Relaxed surfaces of RbAlTe2 (I4/mcm)

Miller indices refer to the conventional cell with roughly a = 9.0 Å, c = 6.8 Å. A slab's termination, or an adsorbate's site, needn't be the most stable one. Unless it was free, the lattice is the bulk crystal's, which may come from another functional.

A (110) slab (6 Al, 6 Rb and 12 Te atoms), relaxed in r2SCAN+rVV10:
24
Lattice="6.9817 0 0 3.4909 6.2136 0 0 0 34.5407" pbc="T T F"
Rb 1.745 0 8.233
Te 6.982 3.107 9.041
Te 3.496 1.124 11.06
Al 5.237 3.1 11.054
Al 8.726 3.114 11.054
Te 3.485 5.09 11.06
Te 6.982 3.107 13.042
Rb 1.745 0 14.157
Rb 5.236 0 14.166
Te 3.491 3.107 15.276
Te 6.982 1.114 17.27
Al 1.746 3.107 17.27
Al 5.236 3.107 17.27
Te 6.981 5.1 17.27
Te 3.491 3.107 19.265
Rb 1.745 0 20.384
Rb 5.236 0 20.375
Te 6.982 3.107 21.498
Te 3.496 1.124 23.481
Al 5.237 3.1 23.486
Al 8.726 3.114 23.486
Te 3.485 5.09 23.481
Te 6.982 3.107 25.5
Rb 1.745 0 26.308

A (110) slab (6 Al, 6 Rb and 12 Te atoms), relaxed in r2SCAN+rVV10 with the first 11 atoms held:
24
Lattice="6.9817 0 0 3.4909 6.2136 0 0 0 33.4281" pbc="T T F"
Te 6.982 3.107 13.051
Rb 1.745 0 14.164
Rb 5.236 0 14.164
Te 3.491 3.107 15.276
Te 6.982 1.113 17.27
Al 1.745 3.107 17.27
Al 5.236 3.107 17.27
Te 6.982 5.101 17.27
Te 3.491 3.107 19.265
Rb 1.745 0 20.377
Rb 5.236 0 20.377
Rb 1.745 0 8.059
Rb 5.236 0 8.059
Te 6.982 3.107 8.992
Te 3.491 1.118 11.02
Te 3.491 5.096 11.02
Al 5.253 3.107 11.071
Al 8.711 3.107 11.071
Te 6.982 3.107 21.316
Te 3.491 1.123 23.416
Al 5.238 3.107 23.365
Al 8.726 3.107 23.365
Te 3.491 5.09 23.416
Te 6.982 3.107 25.304

A (100) slab (6 Al, 6 Rb and 12 Te atoms), relaxed in r2SCAN+rVV10:
24
Lattice="6.9817 0 0 0 8.7873 0 0 0 27.5075" pbc="T T F"
Te 0 2.985 7.922
Te 3.491 5.802 7.922
Al 1.745 4.394 9.307
Al 5.236 4.394 9.307
Rb 1.745 0 9.419
Rb 5.236 0 9.419
Te 3.491 2.972 10.736
Te 0 5.815 10.736
Te 0 1.416 12.352
Te 3.491 7.372 12.352
Al 1.745 0 13.754
Al 5.236 0 13.754
Rb 1.745 4.394 13.754
Rb 5.236 4.394 13.754
Te 3.491 1.416 15.156
Te 0 7.372 15.156
Te 0 2.972 16.771
Te 3.491 5.815 16.771
Rb 1.745 0 18.089
Rb 5.236 0 18.089
Al 1.745 4.394 18.201
Al 5.236 4.394 18.201
Te 3.491 2.985 19.586
Te 0 5.802 19.586

A (301) slab (8 Al, 8 Rb and 16 Te atoms), relaxed in r2SCAN+rVV10:
32
Lattice="8.7873 0 0 4.3937 11.3569 0 0 0 26.6037" pbc="T T F"
Rb 4.172 6.874 7.581
Te 5.842 0.715 7.897
Te 9.78 7.573 8.857
Al 9.373 9.99 9.116
Te 3.002 3.819 9.281
Rb 8.872 1.209 9.822
Al 4.455 1.721 9.915
Te 7.499 10.91 10.628
Te 5.815 6.979 10.686
Rb 8.824 4.803 11.212
Al 4.391 4.848 11.315
Te 5.87 2.726 11.892
Te 11.755 10.173 12.022
Al 4.391 8.039 12.631
Rb 8.788 8.019 12.56
Te 1.419 2.067 13.313
Te 2.975 5.89 13.291
Al 4.396 11.276 13.973
Rb 8.786 11.296 14.043
Te 5.82 9.141 14.582
Te 7.311 5.231 14.712
Al 8.79 3.109 15.288
Rb 4.357 3.154 15.392
Te 7.366 0.978 15.918
Te 10.076 8.404 15.975
Al 8.726 6.236 16.689
Rb 4.309 6.748 16.782
Te 10.179 4.138 17.323
Al 8.202 9.324 17.487
Te 3.401 0.384 17.747
Te 7.339 7.242 18.707
Rb 9.009 1.083 19.023

A (211) slab (6 Al, 6 Rb and 12 Te atoms), relaxed in r2SCAN+rVV10:
24
Lattice="7.127 0 0 1.9975 11.0441 0 0 0 24.4615" pbc="T T F"
Rb 6.565 4.431 7.827
Te 4.58 10.787 8.267
Te 8.051 7.863 8.461
Al 7.015 10.103 8.66
Te 2.817 4.125 8.906
Te 6.138 1.247 9.447
Rb 4.542 7.224 9.595
Al 3.54 1.732 9.714
Rb 2.823 9.718 11.337
Al 1.889 4.284 11.405
Te 6.406 4.701 11.626
Te 2.707 1.896 12.213
Te 6.417 9.148 12.249
Te 2.719 6.343 12.836
Rb 6.301 1.326 13.124
Al 7.235 6.76 13.057
Al 5.585 9.312 14.748
Rb 4.583 3.82 14.867
Te 2.987 9.797 15.015
Te 6.308 6.919 15.556
Al 2.11 0.941 15.801
Te 1.074 3.181 16
Te 4.545 0.257 16.194
Rb 2.56 6.613 16.634
